Relaxed structures from a DFT study of interstitial H near the interface of SiO2 on Si(001) under 1.5% biaxial compression

They can include metastable forms and reference structures, such as a clean host or a free molecule. Learned potentials proposed many of the starting structures, and made any amorphous part.

A periodic cell (H7O69Si133, charge -1), relaxed in r2SCAN:
209
Lattice="10.7253 0 0 0 10.7253 0 0.5164 0.1638 30.357" pbc="T T T"
O 2.782 8.049 0.137
O 8.192 2.654 0.218
Si 4.361 4.019 0.599
Si 1.633 6.964 0.59
Si 3.898 9.166 0.603
Si 1.275 1.274 0.702
Si 7.146 1.504 0.76
Si 9.312 3.713 0.799
Si 7.336 7.242 0.767
Si 9.006 8.946 0.759
Si 2.781 5.291 1.837
Si 2.807 0.033 1.96
Si 8.215 5.421 1.974
Si 0.104 8.066 1.98
Si 5.495 8.071 1.959
Si 5.602 2.71 2.061
Si 8.181 10.664 2.124
Si 10.76 2.561 2.185
Si 1.47 4.008 3.341
Si 4.153 6.634 3.276
Si 4.17 1.355 3.354
Si 6.895 4.084 3.418
Si 9.576 6.678 3.405
Si 1.452 9.418 3.358
Si 6.735 9.404 3.444
Si 9.484 1.235 3.556
Si 2.816 2.684 4.734
Si 2.814 8.014 4.668
Si 8.158 8.03 4.736
Si 5.448 0.029 4.813
Si 8.168 2.686 4.81
Si 0.167 5.337 4.778
Si 5.479 5.371 4.754
Si 0.156 10.668 4.854
Si 4.15 4.021 6.131
Si 1.501 6.705 6.122
Si 6.826 6.706 6.141
Si 4.109 9.356 6.122
Si 1.485 1.343 6.151
Si 6.81 1.361 6.176
Si 9.539 4.003 6.162
Si 9.49 9.34 6.168
Si 0.139 2.661 7.543
Si 5.476 2.697 7.536
Si 8.172 5.348 7.507
Si 2.823 5.366 7.519
Si 0.13 8.01 7.514
Si 5.475 8.048 7.514
Si 2.794 10.705 7.519
Si 8.165 10.723 7.527
Si 4.131 1.34 8.88
Si 9.505 1.329 8.926
Si 1.485 4.011 8.896
Si 6.837 4.023 8.91
Si 4.154 6.704 8.919
Si 9.521 6.672 8.889
Si 1.445 9.37 8.899
Si 6.806 9.396 8.899
Si 8.159 8.02 10.228
Si 2.823 2.678 10.282
Si 8.161 2.679 10.305
Si 10.859 5.329 10.265
Si 5.507 5.362 10.293
Si 2.792 8.049 10.287
Si 10.843 10.703 10.295
Si 5.461 10.757 10.264
Si 1.484 1.329 11.648
Si 1.47 6.657 11.648
Si 9.464 9.344 11.627
Si 4.127 9.43 11.647
Si 6.764 1.37 11.677
Si 4.175 4.013 11.674
Si 9.527 4.018 11.674
Si 6.855 6.706 11.663
Si 10.881 2.662 13.016
Si 2.861 5.364 13.045
Si 10.774 7.946 12.974
Si 5.497 8.093 12.969
Si 8.066 10.664 12.962
Si 5.475 2.721 13.142
Si 8.192 5.364 13.064
Si 2.807 10.751 13.08
Si 9.425 1.287 14.232
Si 1.41 9.274 14.264
Si 1.532 3.991 14.395
Si 4.224 6.779 14.378
Si 6.768 9.374 14.448
Si 4.138 1.358 14.542
Si 6.855 4.105 14.511
Si 9.491 6.69 14.505
Si 10.721 10.575 15.532
Si 8.221 2.628 15.717
Si 2.783 8.065 15.689
Si 10.923 5.319 15.768
Si 3.011 2.911 15.913
Si 5.705 5.7 15.851
Si 8.109 8.058 15.859
Si 5.458 10.703 15.898
O 1.077 0.888 16.2
Si 9.946 3.591 16.961
Si 4.173 4.544 17.038
Si 7.123 1.123 17.139
Si 1.772 6.481 17.063
Si 9.287 9.608 17.096
Si 3.889 9.473 17.163
Si 0.814 1.964 17.387
O 2.33 2.555 17.422
Si 6.74 7.082 17.523
O 2.974 5.515 17.593
O 8.238 10.752 17.624
H 2.922 10.45 17.733
O 4.931 3.916 18.324
H 9.581 3.941 18.34
O 1.12 7.152 18.386
O 9.87 8.885 18.439
O 6.644 1.936 18.463
O 10.994 1.137 18.662
Si 5.205 8.439 18.788
O 7.484 4.388 19.027
O 9.457 6.305 19.04
Si 6.231 3.365 19.093
Si 10.487 7.553 19.143
Si 7.885 5.943 19.321
O 5.88 9.826 19.404
O 4.708 7.531 19.998
Si 10.777 1.193 20.264
O 5.818 3.197 20.624
O 9.216 1.242 20.714
O 10.826 7.929 20.671
O 0.762 2.531 20.756
O 0.691 10.55 20.848
O 4.519 0.928 20.884
O 7.724 6.194 20.92
Si 5.54 10.39 20.899
O 3.242 3.157 21.246
Si 4.656 2.436 21.447
O 2.861 6.919 21.435
O 6.9 0.256 21.533
Si 10.721 9.272 21.56
Si 8.458 0.322 21.821
Si 1.728 3.263 21.809
Si 4.353 7.656 21.783
O 4.908 9.24 21.789
O 9.138 9.579 21.764
O 1.302 4.824 21.854
O 5.505 6.53 22.199
Si 6.988 6.022 22.369
Si 2.213 5.976 22.549
O 7.024 4.471 22.889
O 5.153 2.526 22.989
O 0.711 9.1 22.98
O 1.535 2.498 23.224
H 3.9 7.88 23.222
O 8.663 0.919 23.309
O 3.357 5.153 23.375
O 7.772 6.879 23.522
O 1.331 6.678 23.716
Si 6.163 3.475 23.832
H 1.919 2.896 24.011
Si 0.705 8.066 24.21
Si 7.976 1.148 24.744
O 7.116 2.511 24.716
O 9.934 7.768 24.699
O 5.306 4.355 24.892
Si 3.84 5.027 24.889
Si 8.502 7.111 24.936
O 7.046 10.6 25.163
O 1.479 8.743 25.437
O 2.741 4.028 25.573
O 8.642 5.69 25.733
O 3.894 6.424 25.686
O 9.175 1.328 25.818
O 7.742 8.146 25.931
O 5.255 8.726 26.038
Si 6.734 9.378 26.182
O 0.732 2.59 26.45
H 2.882 10.602 26.401
Si 4.388 7.539 26.733
Si 2.125 9.399 26.751
Si 9.965 2.164 26.936
Si 2.015 3.464 26.888
Si 8.829 5.122 27.231
O 9.172 3.538 27.265
O 3.107 8.268 27.403
O 3.048 2.506 27.681
O 5.183 4.086 27.716
O 6.868 9.981 27.698
O 0.971 9.802 27.819
O 1.627 4.699 27.855
O 5.256 6.764 27.875
O 5.343 1.391 28.015
O 10.034 5.95 27.966
O 7.475 5.339 28.077
O 10.117 1.191 28.23
Si 4.509 2.736 28.316
Si 5.904 5.381 28.393
Si 6.097 0.173 28.776
Si 0.575 5.432 28.832
Si 10.812 10.608 28.891
O 9.727 9.59 29.544
O 1.353 6.62 29.603
O 5.03 9.992 29.597
H 7.572 7.175 29.691
O 7.129 0.849 29.814
O 4.4 2.997 29.916
O 10.749 4.358 29.903
O 5.688 5.266 30.011
H 2.302 2.438 30.12
O 0.974 0.334 30.166

A periodic cell (H7O69Si133, charge +1), relaxed in r2SCAN:
209
Lattice="10.7253 0 0 0 10.7253 0 0.5164 0.1638 30.357" pbc="T T T"
O 8.192 2.657 0.234
O 2.775 8.062 0.15
Si 4.364 4.019 0.597
Si 1.626 6.977 0.592
Si 3.891 9.18 0.603
Si 1.267 1.286 0.692
Si 7.145 1.507 0.766
Si 9.308 3.724 0.799
Si 7.325 7.245 0.763
Si 8.992 8.951 0.758
Si 2.783 5.301 1.842
Si 2.798 0.046 1.964
Si 8.206 5.431 1.981
Si 0.095 8.08 1.989
Si 5.492 8.081 1.962
Si 5.598 2.713 2.073
Si 8.183 10.67 2.14
Si 0.044 2.579 2.187
Si 1.473 4.022 3.342
Si 4.15 6.646 3.271
Si 4.165 1.36 3.354
Si 6.889 4.092 3.416
Si 9.571 6.686 3.404
Si 1.448 9.43 3.353
Si 6.733 9.41 3.446
Si 9.489 1.252 3.548
Si 2.815 2.693 4.741
Si 2.813 8.025 4.674
Si 8.157 8.037 4.745
Si 5.445 0.037 4.818
Si 8.167 2.697 4.817
Si 0.166 5.348 4.782
Si 5.477 5.385 4.76
Si 0.154 10.677 4.86
Si 4.151 4.031 6.128
Si 1.5 6.714 6.12
Si 6.825 6.713 6.142
Si 4.109 9.365 6.12
Si 1.485 1.351 6.15
Si 6.811 1.367 6.172
Si 9.541 4.014 6.159
Si 9.49 9.35 6.166
Si 0.138 2.67 7.549
Si 5.479 2.707 7.541
Si 2.823 5.375 7.524
Si 8.175 5.356 7.514
Si 0.133 8.019 7.52
Si 5.474 8.057 7.519
Si 2.797 10.713 7.526
Si 8.164 10.732 7.533
Si 4.135 1.35 8.877
Si 9.506 1.337 8.922
Si 1.487 4.019 8.893
Si 6.841 4.03 8.908
Si 4.156 6.713 8.915
Si 9.524 6.68 8.887
Si 1.449 9.378 8.898
Si 6.806 9.403 8.897
Si 8.16 8.028 10.231
Si 2.826 2.686 10.285
Si 8.164 2.686 10.312
Si 10.863 5.338 10.271
Si 5.51 5.37 10.293
Si 2.797 8.056 10.293
Si 10.847 10.712 10.296
Si 5.464 10.765 10.27
Si 1.487 1.336 11.643
Si 1.478 6.662 11.647
Si 4.128 9.44 11.647
Si 9.469 9.353 11.619
Si 6.768 1.377 11.677
Si 4.178 4.022 11.666
Si 9.534 4.023 11.672
Si 6.858 6.71 11.658
Si 10.889 2.666 13.024
Si 2.864 5.364 13.049
Si 10.782 7.96 12.968
Si 5.5 8.098 12.966
Si 8.081 10.674 12.965
Si 5.474 2.729 13.139
Si 8.197 5.367 13.061
Si 2.807 10.762 13.084
Si 9.438 1.293 14.242
Si 1.403 9.294 14.264
Si 1.541 3.989 14.402
Si 4.224 6.784 14.368
Si 6.779 9.378 14.433
Si 4.131 1.378 14.537
Si 6.862 4.1 14.499
Si 9.509 6.691 14.486
Si 10.726 10.585 15.564
Si 8.231 2.636 15.721
Si 2.77 8.064 15.674
Si 10.928 5.321 15.763
Si 5.701 5.683 15.83
Si 8.143 8.068 15.83
Si 3.008 2.913 15.943
Si 5.478 10.729 15.865
O 1.074 0.884 16.261
Si 9.944 3.608 16.968
Si 7.128 1.132 17.134
Si 4.176 4.551 17.053
Si 1.768 6.484 17.061
Si 3.902 9.494 17.095
Si 9.284 9.608 17.112
Si 0.806 1.978 17.432
O 2.324 2.57 17.452
Si 6.812 7.031 17.466
O 2.983 5.535 17.598
O 8.216 10.739 17.634
H 2.978 10.433 17.787
H 9.558 3.982 18.335
O 4.94 3.96 18.353
O 1.11 7.143 18.388
O 6.619 1.931 18.456
O 9.849 8.873 18.457
Si 5.261 8.408 18.612
O 10.974 1.184 18.723
Si 6.212 3.345 19.121
O 7.475 4.364 19.121
O 9.462 6.309 19.14
Si 10.496 7.561 19.169
Si 7.885 5.929 19.337
O 5.857 9.701 19.453
O 4.669 7.379 19.753
Si 10.711 1.233 20.32
O 5.75 3.109 20.63
O 9.135 1.186 20.728
O 10.919 7.971 20.669
O 0.62 2.611 20.832
O 7.607 6.26 20.911
Si 5.496 10.285 20.932
O 0.681 10.622 20.921
O 4.494 0.822 20.954
O 3.174 3.035 21.271
Si 4.453 7.543 21.363
Si 4.606 2.352 21.478
Si 10.761 9.293 21.587
O 6.861 10.795 21.599
O 1.421 4.927 21.745
O 2.936 7.146 21.727
O 4.759 9.089 21.739
Si 1.676 3.316 21.817
O 9.165 9.523 21.785
Si 8.428 0.236 21.851
O 5.431 6.59 22.217
Si 6.933 6.027 22.373
Si 2.231 6.007 22.628
O 6.912 4.469 22.826
O 5.114 2.482 23.014
O 0.761 9.092 23
O 8.634 0.859 23.321
O 1.409 2.69 23.281
O 3.38 5.169 23.402
O 7.698 6.839 23.547
H 6.418 8.964 23.695
Si 6.132 3.454 23.826
O 1.307 6.663 23.771
H 1.871 3.044 24.048
Si 0.662 8.067 24.235
O 9.866 7.788 24.625
O 7.149 2.541 24.675
Si 7.985 1.164 24.76
O 5.305 4.334 24.907
Si 3.855 5.031 24.929
Si 8.457 7.116 24.945
O 7.026 10.669 25.249
O 1.415 8.71 25.487
O 2.735 4.062 25.599
O 8.636 5.701 25.735
O 3.934 6.463 25.657
O 9.203 1.358 25.802
O 7.719 8.151 25.951
O 5.223 8.763 26.087
Si 6.717 9.392 26.201
H 2.864 10.567 26.393
O 0.739 2.61 26.477
Si 4.38 7.551 26.766
Si 2.097 9.381 26.779
Si 9.968 2.182 26.945
Si 2.023 3.474 26.917
Si 8.831 5.134 27.234
O 9.163 3.549 27.27
O 3.073 8.24 27.421
O 3.068 2.505 27.676
O 5.196 4.092 27.722
O 6.873 9.96 27.73
O 1.653 4.705 27.894
O 10.049 5.959 27.948
O 5.243 6.763 27.896
O 0.965 9.81 27.852
O 5.367 1.398 28.017
O 7.483 5.364 28.085
O 10.101 1.202 28.234
Si 4.526 2.737 28.317
Si 5.913 5.386 28.405
Si 6.101 0.173 28.785
Si 0.577 5.447 28.836
Si 10.789 10.621 28.904
O 9.701 9.6 29.548
O 1.339 6.64 29.613
O 5.013 10.009 29.6
H 7.564 7.182 29.687
O 7.128 0.844 29.834
O 4.402 2.999 29.918
O 10.733 4.377 29.903
O 5.702 5.265 30.023
H 2.294 2.433 30.093
O 0.934 0.345 30.194

A periodic cell (H7O69Si133, charge -1), relaxed in r2SCAN:
209
Lattice="10.7253 0 0 0 10.7253 0 0.5164 0.1638 30.357" pbc="T T T"
O 8.17 2.618 0.205
O 2.773 8.031 0.151
Si 4.394 3.953 0.646
Si 1.625 6.957 0.619
Si 3.915 9.141 0.57
Si 1.261 1.26 0.672
Si 7.126 1.445 0.709
Si 9.293 3.681 0.763
Si 7.329 7.225 0.77
Si 8.99 8.935 0.783
Si 2.794 5.271 1.828
Si 2.806 0.015 1.921
Si 8.212 5.396 1.953
Si 0.102 8.065 1.997
Si 5.489 8.053 1.959
Si 5.619 2.64 2.085
Si 8.164 10.651 2.131
Si 10.749 2.545 2.162
Si 1.466 3.991 3.32
Si 4.15 6.618 3.272
Si 1.458 9.42 3.349
Si 4.154 1.318 3.351
Si 6.899 4.061 3.406
Si 9.566 6.658 3.393
Si 6.722 9.387 3.445
Si 9.477 1.229 3.544
Si 2.809 2.67 4.717
Si 5.482 5.354 4.74
Si 2.814 8.007 4.656
Si 8.153 8.014 4.724
Si 8.172 2.679 4.806
Si 0.167 5.323 4.761
Si 0.156 10.666 4.84
Si 5.436 10.733 4.814
Si 1.482 1.338 6.142
Si 4.148 4.008 6.113
Si 1.498 6.696 6.104
Si 6.823 6.692 6.128
Si 4.104 9.34 6.12
Si 9.49 9.331 6.147
Si 6.806 1.351 6.16
Si 9.543 3.997 6.153
Si 0.141 2.658 7.533
Si 5.476 2.69 7.52
Si 8.176 5.343 7.493
Si 2.824 5.36 7.498
Si 0.13 8.005 7.495
Si 5.476 8.037 7.502
Si 2.794 10.699 7.507
Si 8.166 10.716 7.507
Si 4.133 1.337 8.864
Si 9.504 1.324 8.906
Si 1.488 4.011 8.88
Si 6.838 4.018 8.891
Si 4.154 6.698 8.902
Si 9.523 6.67 8.872
Si 1.444 9.366 8.882
Si 6.807 9.392 8.881
Si 10.864 5.333 10.248
Si 8.162 8.021 10.208
Si 5.467 10.757 10.246
Si 2.827 2.679 10.262
Si 8.164 2.678 10.285
Si 5.51 5.36 10.271
Si 2.796 8.048 10.267
Si 10.846 10.703 10.274
Si 1.487 1.332 11.625
Si 4.178 4.017 11.65
Si 1.476 6.661 11.629
Si 6.857 6.707 11.638
Si 9.468 9.348 11.603
Si 4.127 9.434 11.625
Si 6.77 1.371 11.658
Si 9.532 4.018 11.651
Si 10.784 7.96 12.949
Si 5.501 8.098 12.94
Si 8.084 10.675 12.943
Si 10.89 2.667 12.994
Si 2.865 5.366 13.021
Si 8.198 5.367 13.035
Si 5.478 2.728 13.115
Si 2.809 10.76 13.058
Si 9.444 1.296 14.221
Si 1.404 9.297 14.248
Si 4.225 6.787 14.346
Si 1.54 3.994 14.376
Si 6.776 9.383 14.41
Si 4.134 1.378 14.514
Si 6.863 4.106 14.48
Si 9.505 6.693 14.467
Si 10.729 10.593 15.542
Si 8.233 2.642 15.694
Si 10.928 5.326 15.74
Si 2.775 8.069 15.653
Si 5.704 5.695 15.809
Si 8.134 8.073 15.807
Si 5.479 10.734 15.847
Si 3.013 2.922 15.905
O 1.074 0.875 16.269
Si 9.948 3.609 16.944
Si 4.181 4.556 17.022
Si 1.771 6.488 17.036
Si 7.133 1.143 17.111
Si 3.901 9.502 17.081
Si 9.28 9.614 17.078
Si 0.818 1.991 17.419
O 2.335 2.583 17.42
Si 6.797 7.057 17.451
O 2.984 5.537 17.575
O 8.222 10.749 17.612
H 2.971 10.447 17.755
O 4.941 3.961 18.324
H 9.554 3.986 18.309
O 6.635 1.95 18.434
O 1.115 7.147 18.365
O 9.859 8.883 18.421
Si 5.25 8.434 18.618
O 11.016 1.234 18.74
Si 6.22 3.366 19.097
O 7.476 4.394 19.088
O 9.462 6.323 19.102
Si 10.499 7.573 19.141
Si 7.881 5.96 19.31
O 5.851 9.731 19.447
O 4.655 7.414 19.765
Si 10.738 1.258 20.335
O 5.771 3.142 20.608
O 10.914 7.987 20.638
O 9.155 1.213 20.703
O 0.662 2.615 20.886
O 7.603 6.315 20.871
Si 5.504 10.32 20.933
O 0.69 10.627 20.911
O 4.515 0.869 20.952
O 3.214 3.078 21.301
Si 4.454 7.589 21.382
Si 4.649 2.392 21.492
Si 10.75 9.301 21.571
O 6.877 10.82 21.585
O 4.745 9.14 21.732
O 9.158 9.546 21.744
Si 8.443 0.273 21.842
O 1.45 4.941 21.804
O 2.946 7.165 21.757
Si 1.718 3.333 21.869
O 5.463 6.668 22.225
Si 6.967 6.102 22.364
Si 2.252 6.037 22.686
O 6.916 4.541 22.781
O 5.187 2.519 23.012
O 0.736 9.087 22.982
O 8.682 0.908 23.287
O 1.48 2.693 23.328
O 3.41 5.221 23.461
O 7.783 6.894 23.5
Si 6.201 3.515 23.817
O 1.303 6.694 23.802
H 1.923 3.054 24.104
Si 0.658 8.106 24.259
H 6.031 9.1 24.503
O 7.292 2.668 24.617
O 9.878 7.84 24.698
Si 8.068 1.247 24.754
O 5.355 4.36 24.91
Si 3.901 5.043 24.985
Si 8.446 7.157 24.966
O 7.126 10.856 25.337
O 1.476 8.805 25.435
O 2.792 4.04 25.63
O 9.363 1.481 25.693
O 8.668 5.706 25.701
O 3.966 6.433 25.764
Si 6.529 9.367 25.905
O 7.638 8.109 25.956
O 5.059 8.763 26.509
O 0.753 2.703 26.554
H 2.915 10.463 26.659
Si 2.045 9.305 26.859
Si 9.978 2.237 26.951
Si 2.059 3.525 26.971
Si 4.263 7.485 26.974
Si 8.809 5.163 27.214
O 9.119 3.572 27.29
O 2.829 8.037 27.52
O 6.874 9.96 27.565
O 3.056 2.533 27.748
O 5.261 4.003 27.773
O 0.812 9.753 27.809
O 1.7 4.79 27.91
O 10.037 5.961 27.95
O 5.301 1.32 28.034
O 7.446 5.444 28.029
O 5.04 6.629 28.123
O 10.062 1.217 28.216
Si 4.536 2.677 28.366
Si 5.909 5.325 28.47
Si 6.132 10.795 28.676
Si 0.561 5.452 28.843
Si 10.726 10.622 28.883
O 9.651 9.634 29.589
O 5.07 9.908 29.568
O 1.261 6.634 29.686
H 7.564 7.183 29.691
O 7.117 0.786 29.779
O 10.721 4.324 29.858
O 4.408 2.947 29.967
O 0.954 0.342 30.119
H 2.287 2.447 30.117
O 5.831 5.133 30.095

A periodic cell (H7O69Si133, net moment 1 μB), relaxed in r2SCAN:
209
Lattice="10.7253 0 0 0 10.7253 0 0.5164 0.1638 30.357" pbc="T T T"
O 2.795 8.083 0.164
O 8.231 2.678 0.256
Si 4.362 4.056 0.581
Si 1.646 6.997 0.591
Si 3.912 9.201 0.607
Si 1.266 1.273 0.691
Si 9.003 8.95 0.745
Si 7.164 1.542 0.768
Si 9.351 3.735 0.825
Si 7.338 7.244 0.755
Si 2.795 5.323 1.856
Si 2.81 0.056 1.972
Si 8.223 5.441 1.987
Si 0.104 8.091 1.992
Si 5.51 8.088 1.961
Si 5.601 2.742 2.063
Si 8.196 10.679 2.128
Si 0.073 2.576 2.208
Si 4.166 6.662 3.277
Si 4.181 1.376 3.35
Si 1.492 4.033 3.352
Si 6.899 4.105 3.415
Si 9.586 6.696 3.41
Si 1.459 9.438 3.358
Si 6.751 9.419 3.442
Si 9.501 1.251 3.55
Si 2.832 2.702 4.746
Si 2.824 8.034 4.681
Si 8.17 8.046 4.747
Si 5.459 0.046 4.811
Si 8.177 2.702 4.814
Si 0.178 5.354 4.787
Si 5.49 5.396 4.764
Si 0.165 10.68 4.867
Si 4.166 4.039 6.132
Si 1.512 6.719 6.124
Si 6.838 6.723 6.144
Si 4.123 9.376 6.12
Si 1.497 1.358 6.151
Si 6.823 1.372 6.172
Si 9.55 4.018 6.16
Si 9.501 9.353 6.172
Si 0.148 2.674 7.548
Si 5.491 2.71 7.54
Si 2.834 5.378 7.526
Si 8.184 5.361 7.513
Si 0.143 8.022 7.523
Si 5.484 8.064 7.519
Si 2.808 10.719 7.526
Si 8.174 10.736 7.534
Si 9.517 1.339 8.923
Si 4.145 1.354 8.879
Si 1.497 4.021 8.895
Si 6.851 4.033 8.907
Si 4.167 6.717 8.916
Si 9.532 6.683 8.889
Si 1.46 9.381 8.898
Si 6.817 9.407 8.899
Si 8.168 8.029 10.233
Si 2.835 2.687 10.286
Si 8.173 2.688 10.308
Si 10.87 5.337 10.268
Si 5.518 5.37 10.29
Si 2.804 8.056 10.29
Si 10.857 10.711 10.295
Si 5.473 10.768 10.268
Si 1.494 1.336 11.643
Si 1.484 6.661 11.644
Si 4.135 9.44 11.642
Si 9.48 9.351 11.622
Si 6.779 1.378 11.674
Si 4.188 4.023 11.668
Si 9.541 4.022 11.671
Si 6.865 6.708 11.657
Si 10.894 2.664 13.021
Si 2.865 5.361 13.044
Si 10.79 7.952 12.97
Si 5.502 8.094 12.958
Si 8.093 10.679 12.961
Si 5.486 2.728 13.136
Si 8.203 5.363 13.059
Si 2.813 10.758 13.079
Si 9.448 1.295 14.248
Si 1.411 9.288 14.263
Si 1.544 3.985 14.4
Si 4.219 6.785 14.361
Si 6.788 9.374 14.414
Si 4.14 1.373 14.528
Si 6.872 4.098 14.502
Si 9.516 6.679 14.489
Si 10.733 10.576 15.561
Si 8.244 2.638 15.733
Si 2.773 8.062 15.681
Si 10.932 5.305 15.773
Si 5.693 5.683 15.813
Si 8.142 8.063 15.813
Si 5.485 10.716 15.845
Si 3.01 2.902 15.933
O 1.09 0.854 16.273
Si 9.974 3.577 16.988
Si 4.173 4.544 17.037
Si 7.131 1.114 17.116
Si 1.765 6.481 17.071
Si 3.914 9.496 17.095
Si 9.288 9.593 17.102
O 2.344 2.548 17.445
Si 6.796 7.035 17.433
Si 0.831 1.939 17.456
O 2.983 5.528 17.59
O 8.226 10.73 17.616
H 2.992 10.45 17.766
O 4.934 3.935 18.325
O 6.594 1.896 18.431
H 9.625 3.963 18.361
O 1.108 7.131 18.397
O 9.855 8.858 18.439
Si 5.269 8.42 18.623
O 11.026 1.139 18.752
O 7.497 4.331 18.968
Si 6.225 3.333 19.076
O 9.447 6.299 19.099
Si 10.484 7.548 19.175
Si 7.869 5.898 19.254
O 5.892 9.71 19.441
O 4.652 7.414 19.759
Si 10.752 1.207 20.358
O 5.808 3.137 20.598
O 9.167 1.211 20.738
O 10.887 7.956 20.674
O 0.688 2.587 20.828
O 7.485 6.196 20.782
O 4.517 0.865 20.875
Si 5.511 10.322 20.911
O 0.675 10.585 20.985
O 3.228 3.084 21.217
Si 4.649 2.382 21.439
Si 4.452 7.591 21.38
O 6.861 0.124 21.591
Si 10.711 9.255 21.635
O 1.459 4.944 21.71
O 2.934 7.191 21.738
O 4.758 9.147 21.726
O 9.115 9.527 21.731
Si 8.433 0.259 21.85
Si 1.736 3.34 21.795
O 5.451 6.676 22.232
Si 6.957 6.077 22.331
Si 2.236 6.032 22.629
O 6.854 4.529 22.823
O 5.152 2.472 22.971
O 0.631 9.018 23.07
O 8.659 0.854 23.326
O 1.503 2.705 23.259
O 7.916 6.901 23.291
O 3.408 5.194 23.377
Si 6.129 3.475 23.81
O 1.304 6.63 23.778
H 1.897 3.116 24.036
Si 0.497 7.946 24.293
O 7.188 2.584 24.628
O 9.758 7.576 24.66
Si 7.979 1.186 24.752
O 5.241 4.243 24.921
Si 3.852 5.044 24.914
Si 8.189 7.005 24.975
H 6.752 6.572 25.244
O 6.974 10.73 25.218
O 1.28 8.595 25.547
O 2.683 4.115 25.573
O 3.961 6.468 25.647
O 9.174 1.381 25.825
O 8.776 5.604 25.762
O 7.954 8.378 25.977
O 5.34 8.765 26.042
Si 6.813 9.448 26.214
H 2.75 10.543 26.208
O 0.721 2.622 26.462
Si 4.462 7.58 26.707
Si 2.073 9.344 26.714
Si 1.993 3.506 26.888
Si 9.964 2.179 26.966
Si 8.851 5.115 27.26
O 3.155 8.299 27.344
O 9.189 3.523 27.409
O 3.047 2.546 27.653
O 5.165 4.14 27.725
O 6.884 10.049 27.744
O 1.628 4.724 27.885
O 5.259 6.809 27.904
O 1.062 9.8 27.906
O 5.34 1.452 28.043
O 7.484 5.354 28.101
O 10.008 5.955 28.079
O 10.143 1.167 28.231
Si 4.492 2.79 28.309
Si 5.919 5.425 28.387
Si 6.096 0.233 28.788
Si 0.587 5.456 28.864
Si 10.825 10.592 28.903
O 9.725 9.568 29.536
O 1.378 6.655 29.615
O 5.029 10.057 29.625
H 7.579 7.173 29.682
O 7.124 0.905 29.841
O 4.355 3.051 29.917
O 10.84 4.384 29.987
O 5.696 5.301 30.019
H 2.282 2.392 30.062
O 0.903 0.32 30.247
